Relaxed surfaces of GeSn2S6 (P-31m)

Miller indices refer to the conventional cell with roughly a = 6.2 Å, c = 5.8 Å. A slab's termination, or an adsorbate's site, needn't be the most stable one. Unless it was free, the lattice is the bulk crystal's, which may come from another functional.

A (0001) slab (3 Ge, 18 S and 6 Sn atoms), relaxed in r2SCAN+rVV10:
27
Lattice="6.2005 0 0 -3.1003 5.3698 0 0 0 29.1031" pbc="T T F"
S 4.243 0 7.129
S 0.979 1.695 7.129
S -2.122 3.675 7.129
Ge 0 0 8.568
Sn 3.1 1.79 8.562
Sn 0 3.58 8.562
S 1.967 0 10
S -0.983 1.703 10
S 2.117 3.667 10
S 4.237 0 13.116
S 0.982 1.7 13.116
S -2.119 3.669 13.116
Ge 0 0 14.552
Sn 3.1 1.79 14.552
Sn 0 3.58 14.552
S 1.964 0 15.987
S -0.982 1.7 15.987
S 2.119 3.669 15.987
S 4.234 0 19.103
S 0.983 1.703 19.103
S -2.117 3.667 19.103
Ge 0 0 20.535
Sn 3.1 1.79 20.541
Sn 0 3.58 20.541
S 1.957 0 21.974
S -0.979 1.695 21.974
S 2.122 3.675 21.974

A (0001) slab (4 Ge, 24 S and 8 Sn atoms), relaxed in r2SCAN+rVV10 with the first 12 atoms held:
36
Lattice="6.2005 0 0 -3.1003 5.3698 0 0 0 35.0792" pbc="T T F"
Ge 0 0 14.552
Sn 3.1 1.79 14.552
Sn 0 3.58 14.552
S 1.964 0 15.987
S -0.982 1.701 15.987
S 2.118 3.669 15.987
S 4.237 0 19.092
S 0.982 1.701 19.092
S -2.118 3.669 19.092
Ge 0 0 20.528
Sn 3.1 1.79 20.528
Sn 0 3.58 20.528
S 4.243 0 7.129
S 0.979 1.695 7.129
S -2.122 3.675 7.129
Ge 0 0 8.568
Sn 3.1 1.79 8.562
Sn 0 3.58 8.562
S 1.967 0 10
S -0.983 1.703 10
S 2.117 3.667 10
S 4.237 0 13.116
S 0.982 1.7 13.116
S -2.119 3.669 13.116
S 1.964 0 21.963
S -0.982 1.7 21.963
S 2.119 3.669 21.963
S 4.234 0 25.079
S 0.983 1.703 25.079
S -2.117 3.667 25.079
Ge 0 0 26.511
Sn 3.1 1.79 26.517
Sn 0 3.58 26.517
S 1.957 0 27.95
S -0.979 1.695 27.95
S 2.122 3.675 27.95
